Relaxed structures: amorphous Y0.6Al0.4O1.29N0.14 on 4H-SiC

The learned potential PET-MAD made the insulator by melting and quenching. DFT then relaxed each cell, the stacks only partly.

A periodic stack with two interfaces, and hydrogen caps where the channel is cut (Al17C120H24N8O63Si120Y25), relaxed in r2SCAN:
377
Lattice="9.2284 5.328 0 -9.2284 5.328 0 0 0 44.5439" pbc="T T T"
Si 6.167 5.338 0.027
Si -6.104 5.357 0.014
Si 4.606 7.985 0.012
Si -1.479 8.051 0.021
Si -1.541 2.669 0.079
Si -3.056 5.296 0.056
C 0.024 1.779 0.586
C -7.67 4.431 0.565
C 4.621 4.449 0.578
C 1.553 4.453 0.569
C -6.109 7.128 0.621
C -3.037 7.106 0.569
C 0.01 7.096 0.617
C 3.088 7.086 0.6
C -3.076 1.776 0.651
C -4.604 4.436 0.653
C -1.518 4.438 0.661
C 7.707 4.471 0.669
Si 0.005 1.775 2.506
Si 3.087 1.785 2.507
Si -4.614 4.437 2.526
Si -1.531 4.442 2.53
Si 1.544 4.446 2.479
Si 4.608 4.441 2.487
Si 7.694 4.446 2.533
Si -3.07 7.104 2.497
Si 0.003 7.098 2.504
Si 3.078 7.096 2.496
Si 6.149 7.102 2.528
Si 1.541 9.763 2.491
C -1.538 0.888 3.142
C 1.538 0.888 3.142
C -6.152 3.552 3.142
C -3.076 3.552 3.142
C 0 3.552 3.142
C 3.076 3.552 3.142
C 6.152 3.552 3.142
C -4.614 6.216 3.142
C -1.538 6.216 3.142
C 1.538 6.216 3.142
C 4.614 6.216 3.142
C 0 8.88 3.142
Si -1.538 0.888 5.036
Si 1.538 0.888 5.036
Si -6.152 3.552 5.036
Si -3.076 3.552 5.036
Si 0 3.552 5.036
Si 3.076 3.552 5.036
Si 6.152 3.552 5.036
Si -4.614 6.216 5.036
Si -1.538 6.216 5.036
Si 1.538 6.216 5.036
Si 4.614 6.216 5.036
Si 0 8.88 5.036
C -3.076 1.776 5.666
C 0 1.776 5.666
C 3.076 1.776 5.666
C -7.69 4.44 5.666
C -4.614 4.44 5.666
C -1.538 4.44 5.666
C 1.538 4.44 5.666
C 4.614 4.44 5.666
C 7.69 4.44 5.666
C -3.076 7.104 5.666
C 0 7.104 5.666
C 3.076 7.104 5.666
Si -3.076 1.776 7.554
Si 0 1.776 7.554
Si 3.076 1.776 7.554
Si -7.69 4.44 7.554
Si -4.614 4.44 7.554
Si -1.538 4.44 7.554
Si 1.538 4.44 7.554
Si 4.614 4.44 7.554
Si 7.69 4.44 7.554
Si -3.076 7.104 7.554
Si 0 7.104 7.554
Si 3.076 7.104 7.554
C 0 0 8.178
C -4.614 2.664 8.178
C -1.538 2.664 8.178
C 1.538 2.664 8.178
C 4.614 2.664 8.178
C -6.152 5.328 8.178
C -3.076 5.328 8.178
C 0 5.328 8.178
C 3.076 5.328 8.178
C 6.152 5.328 8.178
C -1.538 7.992 8.178
C 1.538 7.992 8.178
Si 0 0 10.071
Si -4.614 2.664 10.071
Si -1.538 2.664 10.071
Si 1.538 2.664 10.071
Si 4.614 2.664 10.071
Si -6.152 5.328 10.071
Si -3.076 5.328 10.071
Si 0 5.328 10.071
Si 3.076 5.328 10.071
Si 6.152 5.328 10.071
Si -1.538 7.992 10.071
Si 1.538 7.992 10.071
C -3.076 1.776 10.702
C 0 1.776 10.702
C 3.076 1.776 10.702
C -7.69 4.44 10.702
C -4.614 4.44 10.702
C -1.538 4.44 10.702
C 1.538 4.44 10.702
C 4.614 4.44 10.702
C 7.69 4.44 10.702
C -3.076 7.104 10.702
C 0 7.104 10.702
C 3.076 7.104 10.702
H -3.076 1.776 11.772
H 0 1.776 11.772
H 3.076 1.776 11.772
H -7.69 4.44 11.772
H -4.614 4.44 11.772
H -1.538 4.44 11.772
H 1.538 4.44 11.772
H 4.614 4.44 11.772
H 7.69 4.44 11.772
H -3.076 7.104 11.772
H 0 7.104 11.772
H 3.076 7.104 11.772
H -3.076 1.776 15.632
H 0 1.776 15.632
H 3.076 1.776 15.632
H -7.69 4.44 15.632
H -4.614 4.44 15.632
H -1.538 4.44 15.632
H 1.538 4.44 15.632
H 4.614 4.44 15.632
H 7.69 4.44 15.632
H -3.076 7.104 15.632
H 0 7.104 15.632
H 3.076 7.104 15.632
C -3.076 1.776 16.702
C 0 1.776 16.702
C 3.076 1.776 16.702
C -7.69 4.44 16.702
C -4.614 4.44 16.702
C -1.538 4.44 16.702
C 1.538 4.44 16.702
C 4.614 4.44 16.702
C 7.69 4.44 16.702
C -3.076 7.104 16.702
C 0 7.104 16.702
C 3.076 7.104 16.702
Si 0 0 17.333
Si -4.614 2.664 17.333
Si -1.538 2.664 17.333
Si 1.538 2.664 17.333
Si 4.614 2.664 17.333
Si -6.152 5.328 17.333
Si -3.076 5.328 17.333
Si 0 5.328 17.333
Si 3.076 5.328 17.333
Si 6.152 5.328 17.333
Si -1.538 7.992 17.333
Si 1.538 7.992 17.333
C 0 0 19.227
C -4.614 2.664 19.227
C -1.538 2.664 19.227
C 1.538 2.664 19.227
C 4.614 2.664 19.227
C -6.152 5.328 19.227
C -3.076 5.328 19.227
C 0 5.328 19.227
C 3.076 5.328 19.227
C 6.152 5.328 19.227
C -1.538 7.992 19.227
C 1.538 7.992 19.227
Si -3.076 1.776 19.85
Si 0 1.776 19.85
Si 3.076 1.776 19.85
Si -7.69 4.44 19.85
Si -4.614 4.44 19.85
Si -1.538 4.44 19.85
Si 1.538 4.44 19.85
Si 4.614 4.44 19.85
Si 7.69 4.44 19.85
Si -3.076 7.104 19.85
Si 0 7.104 19.85
Si 3.076 7.104 19.85
C -3.076 1.776 21.738
C 0 1.776 21.738
C 3.076 1.776 21.738
C -7.69 4.44 21.738
C -4.614 4.44 21.738
C -1.538 4.44 21.738
C 1.538 4.44 21.738
C 4.614 4.44 21.738
C 7.69 4.44 21.738
C -3.076 7.104 21.738
C 0 7.104 21.738
C 3.076 7.104 21.738
Si -1.538 0.888 22.369
Si 1.538 0.888 22.369
Si -6.152 3.552 22.369
Si -3.076 3.552 22.369
Si 0 3.552 22.369
Si 3.076 3.552 22.369
Si 6.152 3.552 22.369
Si -4.614 6.216 22.369
Si -1.538 6.216 22.369
Si 1.538 6.216 22.369
Si 4.614 6.216 22.369
Si 0 8.88 22.369
C -1.538 0.888 24.262
C 1.538 0.888 24.262
C -6.152 3.552 24.262
C -3.076 3.552 24.262
C 0 3.552 24.262
C 3.076 3.552 24.262
C 6.152 3.552 24.262
C -4.614 6.216 24.262
C -1.538 6.216 24.262
C 1.538 6.216 24.262
C 4.614 6.216 24.262
C 0 8.88 24.262
Si -3.079 1.779 24.879
Si -0.004 1.773 24.924
Si -4.631 4.442 24.899
Si -1.543 4.44 24.863
Si 1.541 4.436 24.894
Si 4.617 4.433 24.858
Si -6.158 7.099 24.91
Si -3.071 7.109 24.879
Si 0.005 7.102 24.878
Si 3.065 7.102 24.901
Si -1.529 9.769 24.914
Si 1.519 9.758 24.954
C 4.622 4.414 26.719
C -1.571 4.457 26.727
C 0.001 7.075 26.744
C -0.026 1.792 26.835
C 3.054 1.768 26.817
C -4.67 4.447 26.799
C 1.541 4.434 26.801
C 7.689 4.442 26.831
C -3.066 7.121 26.767
C 3.041 7.08 26.812
C 6.124 7.113 26.758
C 1.472 9.728 26.914
Si -0.028 5.305 27.325
Si 6.128 5.329 27.314
Si -3.109 5.358 27.322
Si -1.58 2.72 27.409
Si 3.117 5.288 27.38
Si -4.611 7.975 27.367
Si -1.495 7.972 27.411
Si 4.558 7.979 27.383
Si 1.519 2.673 27.452
Si -6.234 5.322 27.505
Si 1.492 7.909 27.517
Si -0.054 0.041 27.616
O -0.084 5.25 28.976
O 3.42 5.167 28.989
O -3.181 5.338 28.968
O 6.09 5.385 28.999
O -1.228 7.852 29.023
O 4.533 8.033 29.037
O -4.495 8.052 29.012
O 1.484 2.686 29.112
N -1.778 2.849 29.134
O -6.456 5.419 29.122
O 1.4 7.559 29.189
N -0.206 0.263 29.38
Al -3.365 3.694 29.649
Al -1.875 1.145 29.792
Al 4.866 4.264 29.889
Al -0.042 6.652 30.019
Al 1.743 1.216 30.13
Y -0.08 3.778 30.659
Y 2.942 6.479 30.695
Y -3.61 6.766 30.758
Y -0.734 9.214 30.884
O 6.227 3.669 30.994
O -3.809 4.267 31.214
O -1.353 6.809 31.24
O -5.984 6.608 31.293
O 3.923 4.491 31.402
O 6.642 6.79 31.364
O 0.847 2.052 31.627
N 1.037 5.705 31.633
O 1.203 9.076 31.973
Y -5.984 4.407 32.066
O 4.108 7.492 32.203
Al -3.34 2.942 32.474
O -1.559 3.695 32.464
O 8.08 4.938 32.745
Y 5.816 5.039 32.743
Y 2.739 2.905 32.764
O -3.726 6.583 33.057
Y -1.504 5.894 33.245
Y -0.767 1.734 33.31
Al 1.502 5.957 33.504
O -4.325 3.953 33.766
O 3.095 5.12 33.848
O 6.253 6.979 33.894
O -6.411 5.506 34.007
Y 0.3 9.245 34.119
Al -4.607 5.651 34.272
O 1.86 7.554 34.444
O -1.301 7.884 34.438
O 0.848 2.846 34.496
N 0.165 5.52 34.626
Y 4.055 7.317 34.648
O 3.627 2.592 34.905
O 5.582 4.521 34.926
O -0.249 0.511 35.233
Al 3.842 4.314 35.3
Al -0.123 4.012 35.528
Y 1.873 1.327 35.675
O -3.787 5.638 35.809
O -1.779 3.497 35.884
Y -2.773 7.865 35.941
Y 6.875 6.157 36.278
Al -3.394 3.969 36.527
Y 0.926 6.689 36.532
N 4.903 7.671 36.68
N 3.352 5.196 36.76
O 0.433 4.51 37.149
O 6.949 4.174 37.308
O -1.223 6.793 37.361
O 1.831 1.958 37.697
N 0.867 9.218 37.689
Al 3.956 6.527 37.912
O -1.481 1.745 38.227
O -3.324 4.532 38.214
Y 2.213 4.078 38.441
Y 0.474 0.631 38.634
Y -1.174 4.857 38.603
N 2.225 6.592 38.812
Y -1.151 8.402 38.843
Al 1.923 8.394 38.965
O 5.101 6.257 39.357
Al -2.564 1.667 39.602
Al -4.301 4.467 39.658
O -5.96 3.912 39.827
O 0.438 4.099 40.054
O 3.478 3.616 40.193
O -1.125 6.423 40.161
O 0.657 8.466 40.314
O -3.002 3.304 40.497
O -4.25 6.004 40.486
O 1.401 0.968 40.588
O 7.762 6.171 40.745
O -2.498 9.05 40.709
Y 4.696 4.966 41.238
Y 0.92 6.238 41.154
Y -5.932 7.161 41.369
Y 0.012 2.503 41.512
Y -2.612 6.953 41.633
Y -7.425 4.304 41.715
Al 7.633 4.692 41.957
Al -3.123 3.477 42.261
O 3.119 5.362 42.764
O -4.462 8.021 42.822
O 1.65 2.611 42.889
O -4.521 2.707 42.915
O -3.038 5.123 42.938
O -0.09 5.308 42.853
O 6.255 5.317 42.923
O -6.041 5.437 42.93
O 1.539 7.825 42.878
O -1.426 8.302 42.939
O -0.075 10.599 42.852
O -1.668 2.738 42.961
Si 3.086 5.334 44.405
Si 1.588 2.676 44.524
Si -0.004 5.322 44.48
Si 1.551 7.936 44.511
Si -4.569 8.012 44.482
Si 0.006 10.65 44.536

A periodic stack with two interfaces, and hydrogen caps where the channel is cut (Al17C120H24N8O63Si120Y25), relaxed in r2SCAN:
377
Lattice="9.2284 5.328 0 -9.2284 5.328 0 0 0 45.079" pbc="T T T"
Si -1.498 2.646 0.034
Si 1.547 2.656 0.016
Si -3.068 5.334 0.029
Si -4.642 7.953 0.01
Si -6.15 5.303 0.065
Si 1.557 7.973 0.051
C -3.065 1.774 0.6
C 0.025 1.755 0.631
C -4.595 4.426 0.636
C -1.527 4.442 0.618
C 4.626 4.428 0.584
C 1.544 4.46 0.567
C -3.067 7.111 0.607
C 0.002 7.114 0.626
C 3.107 7.089 0.616
C 1.548 9.748 0.639
C -1.513 9.773 0.598
C -6.162 7.082 0.659
Si 0.005 1.766 2.509
Si -4.609 4.432 2.52
Si -1.535 4.441 2.511
Si 1.539 4.447 2.491
Si 4.615 4.438 2.495
Si -6.156 7.098 2.528
Si -3.073 7.107 2.506
Si -0.002 7.105 2.512
Si 3.087 7.099 2.509
Si 6.151 7.103 2.501
Si -1.531 9.769 2.494
Si 1.536 9.766 2.518
C -1.538 0.888 3.142
C 1.538 0.888 3.142
C -6.152 3.552 3.142
C -3.076 3.552 3.142
C 0 3.552 3.142
C 3.076 3.552 3.142
C 6.152 3.552 3.142
C -4.614 6.216 3.142
C -1.538 6.216 3.142
C 1.538 6.216 3.142
C 4.614 6.216 3.142
C 0 8.88 3.142
Si -1.538 0.888 5.036
Si 1.538 0.888 5.036
Si -6.152 3.552 5.036
Si -3.076 3.552 5.036
Si 0 3.552 5.036
Si 3.076 3.552 5.036
Si 6.152 3.552 5.036
Si -4.614 6.216 5.036
Si -1.538 6.216 5.036
Si 1.538 6.216 5.036
Si 4.614 6.216 5.036
Si 0 8.88 5.036
C -3.076 1.776 5.666
C 0 1.776 5.666
C 3.076 1.776 5.666
C -7.69 4.44 5.666
C -4.614 4.44 5.666
C -1.538 4.44 5.666
C 1.538 4.44 5.666
C 4.614 4.44 5.666
C 7.69 4.44 5.666
C -3.076 7.104 5.666
C 0 7.104 5.666
C 3.076 7.104 5.666
Si -3.076 1.776 7.554
Si 0 1.776 7.554
Si 3.076 1.776 7.554
Si -7.69 4.44 7.554
Si -4.614 4.44 7.554
Si -1.538 4.44 7.554
Si 1.538 4.44 7.554
Si 4.614 4.44 7.554
Si 7.69 4.44 7.554
Si -3.076 7.104 7.554
Si 0 7.104 7.554
Si 3.076 7.104 7.554
C 0 0 8.178
C -4.614 2.664 8.178
C -1.538 2.664 8.178
C 1.538 2.664 8.178
C 4.614 2.664 8.178
C -6.152 5.328 8.178
C -3.076 5.328 8.178
C 0 5.328 8.178
C 3.076 5.328 8.178
C 6.152 5.328 8.178
C -1.538 7.992 8.178
C 1.538 7.992 8.178
Si 0 0 10.071
Si -4.614 2.664 10.071
Si -1.538 2.664 10.071
Si 1.538 2.664 10.071
Si 4.614 2.664 10.071
Si -6.152 5.328 10.071
Si -3.076 5.328 10.071
Si 0 5.328 10.071
Si 3.076 5.328 10.071
Si 6.152 5.328 10.071
Si -1.538 7.992 10.071
Si 1.538 7.992 10.071
C -3.076 1.776 10.702
C 0 1.776 10.702
C 3.076 1.776 10.702
C -7.69 4.44 10.702
C -4.614 4.44 10.702
C -1.538 4.44 10.702
C 1.538 4.44 10.702
C 4.614 4.44 10.702
C 7.69 4.44 10.702
C -3.076 7.104 10.702
C 0 7.104 10.702
C 3.076 7.104 10.702
H -3.076 1.776 11.772
H 0 1.776 11.772
H 3.076 1.776 11.772
H -7.69 4.44 11.772
H -4.614 4.44 11.772
H -1.538 4.44 11.772
H 1.538 4.44 11.772
H 4.614 4.44 11.772
H 7.69 4.44 11.772
H -3.076 7.104 11.772
H 0 7.104 11.772
H 3.076 7.104 11.772
H -3.076 1.776 15.632
H 0 1.776 15.632
H 3.076 1.776 15.632
H -7.69 4.44 15.632
H -4.614 4.44 15.632
H -1.538 4.44 15.632
H 1.538 4.44 15.632
H 4.614 4.44 15.632
H 7.69 4.44 15.632
H -3.076 7.104 15.632
H 0 7.104 15.632
H 3.076 7.104 15.632
C -3.076 1.776 16.702
C 0 1.776 16.702
C 3.076 1.776 16.702
C -7.69 4.44 16.702
C -4.614 4.44 16.702
C -1.538 4.44 16.702
C 1.538 4.44 16.702
C 4.614 4.44 16.702
C 7.69 4.44 16.702
C -3.076 7.104 16.702
C 0 7.104 16.702
C 3.076 7.104 16.702
Si 0 0 17.333
Si -4.614 2.664 17.333
Si -1.538 2.664 17.333
Si 1.538 2.664 17.333
Si 4.614 2.664 17.333
Si -6.152 5.328 17.333
Si -3.076 5.328 17.333
Si 0 5.328 17.333
Si 3.076 5.328 17.333
Si 6.152 5.328 17.333
Si -1.538 7.992 17.333
Si 1.538 7.992 17.333
C 0 0 19.227
C -4.614 2.664 19.227
C -1.538 2.664 19.227
C 1.538 2.664 19.227
C 4.614 2.664 19.227
C -6.152 5.328 19.227
C -3.076 5.328 19.227
C 0 5.328 19.227
C 3.076 5.328 19.227
C 6.152 5.328 19.227
C -1.538 7.992 19.227
C 1.538 7.992 19.227
Si -3.076 1.776 19.85
Si 0 1.776 19.85
Si 3.076 1.776 19.85
Si -7.69 4.44 19.85
Si -4.614 4.44 19.85
Si -1.538 4.44 19.85
Si 1.538 4.44 19.85
Si 4.614 4.44 19.85
Si 7.69 4.44 19.85
Si -3.076 7.104 19.85
Si 0 7.104 19.85
Si 3.076 7.104 19.85
C -3.076 1.776 21.738
C 0 1.776 21.738
C 3.076 1.776 21.738
C -7.69 4.44 21.738
C -4.614 4.44 21.738
C -1.538 4.44 21.738
C 1.538 4.44 21.738
C 4.614 4.44 21.738
C 7.69 4.44 21.738
C -3.076 7.104 21.738
C 0 7.104 21.738
C 3.076 7.104 21.738
Si -1.538 0.888 22.369
Si 1.538 0.888 22.369
Si -6.152 3.552 22.369
Si -3.076 3.552 22.369
Si 0 3.552 22.369
Si 3.076 3.552 22.369
Si 6.152 3.552 22.369
Si -4.614 6.216 22.369
Si -1.538 6.216 22.369
Si 1.538 6.216 22.369
Si 4.614 6.216 22.369
Si 0 8.88 22.369
C -1.538 0.888 24.262
C 1.538 0.888 24.262
C -6.152 3.552 24.262
C -3.076 3.552 24.262
C 0 3.552 24.262
C 3.076 3.552 24.262
C 6.152 3.552 24.262
C -4.614 6.216 24.262
C -1.538 6.216 24.262
C 1.538 6.216 24.262
C 4.614 6.216 24.262
C 0 8.88 24.262
Si 0.002 7.097 24.839
Si -0.013 1.778 24.928
Si 3.069 1.776 24.929
Si -7.693 4.447 24.87
Si -4.618 4.447 24.906
Si -1.54 4.437 24.895
Si 1.541 4.434 24.901
Si 4.614 4.439 24.924
Si 7.69 4.449 24.889
Si -3.082 7.104 24.88
Si 3.076 7.102 24.861
Si 6.15 7.094 24.909
C -7.706 4.452 26.745
C 0.007 7.087 26.694
C 3.055 7.117 26.74
C -1.553 4.445 26.785
C 1.538 4.438 26.808
C 4.601 4.437 26.84
C -4.635 4.46 26.828
C 7.693 4.451 26.77
C -3.09 7.113 26.754
C 6.115 7.08 26.811
C -0.054 1.783 26.859
C 3.041 1.775 26.862
Si -1.521 7.987 27.263
Si 1.508 8.01 27.255
Si 4.584 7.991 27.346
Si -0.009 5.328 27.365
Si -3.073 5.357 27.412
Si 3.071 5.354 27.414
Si 0.002 10.64 27.43
Si -1.64 2.691 27.496
Si 1.487 2.671 27.482
Si -6.209 5.321 27.474
Si 6.16 5.293 27.509
Si -4.622 7.977 27.468
O -1.321 7.93 28.874
O -0.028 5.444 29.023
O 4.42 7.923 29.02
O 1.464 8.026 28.957
O 1.33 2.744 29.131
O -6.366 5.207 29.127
O 6.283 5.165 29.131
O -9.042 5.267 29.087
O -3.023 5.385 29.058
O 3 5.587 29.057
O -4.502 7.877 29.09
N -1.889 2.824 29.213
Al -0.024 7.168 29.896
Al 2.927 7.267 29.896
Al -3.473 2.533 30.243
Al -1.669 4.676 30.225
Al 1.437 9.7 30.221
Y -2.829 8.543 30.302
Y -0.355 1.732 30.366
Y 1.804 4.328 30.613
Y -4.657 5.526 30.653
O -1.294 6.377 30.918
O 1.597 6.539 30.965
O -0.069 8.711 31.069
O 2.868 8.763 31.053
O 4.782 6.615 31.27
O -0.317 3.922 31.388
N -3.171 3.979 31.36
O -8.082 5.708 31.609
O -3.811 7.216 31.709
O 2.748 2.858 31.924
O -1.666 1.278 32.232
Al 5.898 6.153 32.612
Y -0.039 6.386 32.646
Al 1.895 1.557 32.688
Y 3.039 7.241 32.844
Y -0.249 9.757 33.023
Y -1.99 3.568 33.194
O 6.042 4.49 33.172
O 1.797 5.244 33.155
Y 4.518 2.745 33.378
O 1.17 8.069 33.498
O -5.999 6.114 33.563
O 0.824 2.441 33.799
O 5.167 7.216 33.842
O -1.624 5.731 33.894
Al 1.581 3.962 34.346
O -8.362 5.134 34.835
O -1.138 8.422 34.818
O 3.258 3.926 35.13
Al -6.604 5.488 35.077
Al -2.042 6.87 35.16
O -3.679 7.526 35.274
O -2.373 3.715 35.449
Y 6.503 4.414 35.618
O -6.054 4.019 35.835
O 2.755 6.669 35.812
Y 1.146 8.175 35.756
Y 0.211 1.727 36.024
Y -4.295 2.656 35.972
N 0.683 4.236 35.981
O 7.31 6.271 36.211
O -6.756 6.665 36.338
Al 2.429 5.033 36.401
Al -1.148 4.527 36.521
O -1.335 6.318 36.675
Y 4.15 2.642 37.214
O -2.917 8.894 37.581
O 0.696 8.646 37.8
O 5 7.312 38.01
N -1.37 3.679 38.143
N 2.966 4.525 38.06
N 0.378 1.287 38.22
Y -7.173 5.13 38.254
Y -2.059 1.541 38.407
O -5.228 6.22 38.492
Y -1.259 7.8 38.59
Y 0.957 3.687 38.818
Y 3.517 6.417 39.334
Al -1.73 4.573 39.664
O -2.589 6.134 39.658
Al -4.311 6.319 39.959
Al 0.337 1.136 40.088
O -0.14 5.135 40.294
O -1.367 1.005 40.459
O -7.783 5.137 40.457
N 1.278 2.578 40.674
O -4.669 7.84 40.748
O -0.958 8.098 40.687
O 4.906 5.936 40.834
O 2.439 7.435 40.998
O -2.216 3.772 41.146
O -4.876 5.195 41.159
Y 0.586 9.011 41.89
Y -2.785 1.785 42.005
Y -1.649 6.411 41.967
Y -6.438 6.861 41.972
Y 0.034 3.63 42.135
Y 4.901 4.175 42.114
Al 3.05 7.122 42.604
Al -4.58 4.505 42.717
N -4.664 2.729 43.24
O 3.207 5.455 43.331
O -3.168 5.331 43.442
O 6.198 5.347 43.416
O -0.145 5.437 43.395
O -1.494 7.992 43.402
O 0.171 10.553 43.383
O -1.416 2.612 43.488
O 4.424 2.565 43.464
O 1.572 2.679 43.464
O -6.045 5.231 43.495
O 1.66 7.868 43.486
Si -4.595 2.661 45.015
Si -9.19 5.313 44.996
Si 3.101 5.327 45.027
Si -0.016 5.362 45.048
Si -1.525 8.009 45.039
Si 6.191 5.321 45.062
